Relaxed structures from a DFT study of Ni(cyclo[CCHCHCHCH])(CH2CHCH2) adsorbed on Al/Ni-terminated NiAl(110)

They can include metastable forms and reference structures, such as a clean host or a free molecule. Learned potentials proposed many of the starting structures, and made any amorphous part.

A slab (Al32C8H9Ni33), relaxed in rev-vdW-DF2 with the first 32 atoms held:
82
Lattice="9.9787 0 0 -3.3262 9.408 0 0 0 25" pbc="T T F"
Ni 0 0 6
Al 2.495 0 6
Ni 4.989 0 6
Al 7.484 0 6
Al -0.832 2.352 6
Ni 1.663 2.352 6
Al 4.158 2.352 6
Ni 6.652 2.352 6
Ni -1.663 4.704 6
Al 0.832 4.704 6
Ni 3.326 4.704 6
Al 5.821 4.704 6
Al -2.495 7.056 6
Ni 0 7.056 6
Al 2.495 7.056 6
Ni 4.989 7.056 6
Al 0.832 1.176 8.037
Ni 3.326 1.176 8.037
Al 5.821 1.176 8.037
Ni 8.316 1.176 8.037
Ni 0 3.528 8.037
Al 2.495 3.528 8.037
Ni 4.989 3.528 8.037
Al 7.484 3.528 8.037
Al -0.832 5.88 8.037
Ni 1.663 5.88 8.037
Al 4.158 5.88 8.037
Ni 6.653 5.88 8.037
Ni -1.663 8.232 8.037
Al 0.832 8.232 8.037
Ni 3.326 8.232 8.037
Al 5.821 8.232 8.037
Ni 9.969 0.009 10.035
Ni 6.634 2.349 10.044
Ni 1.652 2.353 10
Al 9.127 2.355 10.021
Al 0.836 4.708 10.049
Ni 3.346 4.718 10.047
Al 2.509 7.064 10.03
Ni 1.654 9.403 10.012
Al 4.138 9.405 10.045
Al 4.154 2.363 10.063
Al 5.817 4.688 10.094
Ni 8.296 4.72 10.083
Ni 5.02 7.023 10.074
Al -2.471 7.087 10.063
Ni -0.008 7.063 10.108
Al -0.853 9.396 10.087
Ni -0.049 3.492 11.933
Ni 3.314 1.196 11.961
Ni 8.286 1.202 11.964
Ni 1.724 5.919 11.952
Ni 6.709 5.948 12.005
Ni 3.315 8.211 11.992
Al 5.803 1.14 12.144
Al 0.809 1.236 12.108
Al 2.434 3.535 12.101
Ni 4.933 3.482 12.08
Al 0.845 8.262 12.127
Al 5.751 8.309 12.072
Al 7.428 3.503 12.16
Al -0.737 5.822 12.164
Al 4.185 5.866 12.214
Ni -1.742 8.297 12.163
C 7.371 6.124 13.917
Ni 5.955 4.834 14.009
C 7.283 7.598 14.002
C -1.241 5.821 14.349
H 6.338 8.083 14.289
C -1.427 8.119 14.451
H 4.252 2.577 14.563
H -0.882 4.818 14.585
C -0.576 7.019 14.713
H -1.234 9.145 14.756
C 4.494 3.592 14.875
H 3.632 4.263 14.957
H 0.441 7.085 15.1
C 5.627 3.82 15.692
H 6.341 3.006 15.858
C 5.989 5.141 16.02
H 5.217 5.913 16.119
H 6.928 5.344 16.535

A slab (Al32C8H9Ni33), relaxed in rev-vdW-DF2 with the first 32 atoms held:
82
Lattice="9.9787 0 0 -3.3262 9.408 0 0 0 25" pbc="T T F"
Ni 0 0 6
Al 2.495 0 6
Ni 4.989 0 6
Al 7.484 0 6
Al -0.832 2.352 6
Ni 1.663 2.352 6
Al 4.158 2.352 6
Ni 6.652 2.352 6
Ni -1.663 4.704 6
Al 0.832 4.704 6
Ni 3.326 4.704 6
Al 5.821 4.704 6
Al -2.495 7.056 6
Ni 0 7.056 6
Al 2.495 7.056 6
Ni 4.989 7.056 6
Al 0.832 1.176 8.037
Ni 3.326 1.176 8.037
Al 5.821 1.176 8.037
Ni 8.316 1.176 8.037
Ni 0 3.528 8.037
Al 2.495 3.528 8.037
Ni 4.989 3.528 8.037
Al 7.484 3.528 8.037
Al -0.832 5.88 8.037
Ni 1.663 5.88 8.037
Al 4.158 5.88 8.037
Ni 6.653 5.88 8.037
Ni -1.663 8.232 8.037
Al 0.832 8.232 8.037
Ni 3.326 8.232 8.037
Al 5.821 8.232 8.037
Ni 5.001 0.009 10.016
Ni 6.658 2.318 10.036
Al 9.142 2.348 10.046
Ni 1.66 2.362 10.028
Al 4.155 2.351 10.034
Al 0.831 4.716 10.03
Ni 3.313 4.69 10.011
Al 2.487 7.058 10.026
Al 2.493 0.004 10.071
Al 7.489 0.006 10.057
Al 5.813 4.703 10.063
Ni -1.674 4.752 10.102
Ni -0.027 7.056 10.084
Ni 4.994 7.066 10.074
Al 7.473 7.056 10.12
Ni -3.306 9.399 10.056
Ni 0.009 3.565 11.924
Ni 3.342 1.227 11.974
Ni 8.288 1.201 12.033
Ni 4.939 3.485 11.97
Ni 1.663 5.897 11.954
Ni 3.303 8.215 11.964
Al 0.835 1.252 12.15
Al 7.45 3.501 12.051
Ni 6.57 5.805 12.102
Al 4.095 5.852 12.092
Ni -1.652 8.291 12.062
Al 0.86 8.269 12.091
Al 5.768 8.287 12.113
Al 5.806 1.17 12.171
Al 2.475 3.549 12.183
Al -0.777 5.863 12.233
C 7.053 7.959 13.916
Ni 9.524 0.276 14.082
C 6.427 6.626 14.052
C -1.506 7.746 14.113
C 7.447 5.663 14.301
C -1.254 6.322 14.34
H 5.399 6.505 14.401
H -0.83 8.523 14.47
H 8.851 2.975 14.589
H 7.261 4.65 14.657
H -0.397 5.934 14.892
C 8.756 1.973 15.005
H 7.737 1.64 15.227
C -0.123 1.429 15.703
H 0.832 1.966 15.697
C 9.827 0.081 16.099
H 5.55 9.008 16.354
H -2.585 9.01 16.5

A slab (Al32C8H9Ni33), relaxed in rev-vdW-DF2 with the first 32 atoms held:
82
Lattice="9.9787 0 0 -3.3262 9.408 0 0 0 25" pbc="T T F"
Ni 0 0 6
Al 2.495 0 6
Ni 4.989 0 6
Al 7.484 0 6
Al -0.832 2.352 6
Ni 1.663 2.352 6
Al 4.158 2.352 6
Ni 6.652 2.352 6
Ni -1.663 4.704 6
Al 0.832 4.704 6
Ni 3.326 4.704 6
Al 5.821 4.704 6
Al -2.495 7.056 6
Ni 0 7.056 6
Al 2.495 7.056 6
Ni 4.989 7.056 6
Al 0.832 1.176 8.037
Ni 3.326 1.176 8.037
Al 5.821 1.176 8.037
Ni 8.316 1.176 8.037
Ni 0 3.528 8.037
Al 2.495 3.528 8.037
Ni 4.989 3.528 8.037
Al 7.484 3.528 8.037
Al -0.832 5.88 8.037
Ni 1.663 5.88 8.037
Al 4.158 5.88 8.037
Ni 6.653 5.88 8.037
Ni -1.663 8.232 8.037
Al 0.832 8.232 8.037
Ni 3.326 8.232 8.037
Al 5.821 8.232 8.037
Al 7.464 0.002 10.021
Ni 9.968 0.001 10
Al -0.827 2.357 10.049
Ni 1.683 2.366 10.047
Al 0.846 4.712 10.03
Ni -0.008 7.051 10.012
Al 2.475 7.053 10.045
Ni 4.98 7.065 10.035
Ni 1.645 9.405 10.043
Al 2.491 0.011 10.063
Al 4.154 2.335 10.093
Ni 6.633 2.367 10.082
Ni 3.357 4.671 10.074
Al 5.845 4.734 10.063
Ni 8.308 4.712 10.109
Al 7.463 7.045 10.087
Ni 8.268 1.14 11.933
Ni 0.061 3.567 11.952
Ni 5.046 3.595 12.004
Ni 1.653 5.859 11.992
Ni -1.674 8.252 11.962
Ni 3.298 8.258 11.964
Ni 3.271 1.131 12.08
Al 0.772 1.183 12.101
Al -0.817 5.91 12.128
Al 4.09 5.956 12.072
Al 0.814 8.197 12.145
Al 5.799 8.291 12.108
Al 5.766 1.151 12.16
Al 2.522 3.515 12.214
Al 7.579 3.469 12.163
Ni 6.576 5.944 12.162
C 5.708 3.772 13.917
Ni 4.289 2.487 14.011
C 5.625 5.247 14.001
C 7.074 3.466 14.349
H 4.681 5.735 14.287
C 6.895 5.764 14.451
H 2.597 0.228 14.578
H 7.431 2.461 14.581
C 7.742 4.662 14.714
H 7.088 6.79 14.756
C 2.832 1.248 14.883
H 1.966 1.914 14.957
H -1.221 4.724 15.102
C 3.961 1.488 15.702
H 4.678 0.679 15.878
C 4.316 2.814 16.019
H 3.541 3.584 16.107
H 5.252 3.025 16.536

A slab (Al32C8H9Ni33), relaxed in rev-vdW-DF2 with the first 32 atoms held:
82
Lattice="9.9787 0 0 -3.3262 9.408 0 0 0 25" pbc="T T F"
Ni 0 0 6
Al 2.495 0 6
Ni 4.989 0 6
Al 7.484 0 6
Al -0.832 2.352 6
Ni 1.663 2.352 6
Al 4.158 2.352 6
Ni 6.652 2.352 6
Ni -1.663 4.704 6
Al 0.832 4.704 6
Ni 3.326 4.704 6
Al 5.821 4.704 6
Al -2.495 7.056 6
Ni 0 7.056 6
Al 2.495 7.056 6
Ni 4.989 7.056 6
Al 0.832 1.176 8.037
Ni 3.326 1.176 8.037
Al 5.821 1.176 8.037
Ni 8.316 1.176 8.037
Ni 0 3.528 8.037
Al 2.495 3.528 8.037
Ni 4.989 3.528 8.037
Al 7.484 3.528 8.037
Al -0.832 5.88 8.037
Ni 1.663 5.88 8.037
Al 4.158 5.88 8.037
Ni 6.653 5.88 8.037
Ni -1.663 8.232 8.037
Al 0.832 8.232 8.037
Ni 3.326 8.232 8.037
Al 5.821 8.232 8.037
Ni 0.017 0.028 10.017
Al 2.519 0.015 10.013
Al 4.153 2.321 10.009
Ni 6.662 2.345 10.044
Al -0.827 2.373 10.029
Ni 1.668 2.352 10.027
Al 0.816 4.694 10.029
Ni 3.31 4.678 10.021
Ni 0.012 7.05 10.049
Ni 1.693 9.385 10.024
Al 5.817 4.692 10.07
Ni 4.988 7.048 10.098
Al -2.487 7.066 10.07
Al 2.526 7.061 10.108
Al 4.161 9.372 10.111
Ni 8.288 4.727 10.159
Ni 8.374 1.254 11.947
Ni 4.927 3.389 11.921
Ni -1.558 8.333 11.929
Ni 3.361 1.153 11.962
Ni 0 3.533 11.965
Ni 1.621 5.795 11.95
Ni 6.642 5.892 12.024
Al 5.865 1.127 12.103
Al 4.113 5.755 12.105
Al 0.886 8.215 12.113
Al 5.901 8.33 12.085
Al 0.863 1.204 12.185
Al 2.481 3.485 12.189
Al 7.476 3.5 12.266
Al -0.806 5.896 12.269
Ni 3.365 8.143 12.33
Ni 5.359 6.817 13.818
C 6.904 5.66 14.025
C 2.785 8.318 14.307
H 5.983 3.649 14.439
C 6.892 4.255 14.408
C -1.752 6.125 14.425
H -1.472 7.181 14.466
H 2.293 9.272 14.543
H 2.136 7.479 14.597
C 4.129 8.218 14.878
H 4.706 9.151 14.886
C 8.119 3.925 15.05
C -1.047 5.066 15.06
H 8.387 2.945 15.443
H -0.035 5.125 15.46
C 4.62 7.136 15.632
H 3.961 6.296 15.879
H 5.472 7.286 16.3
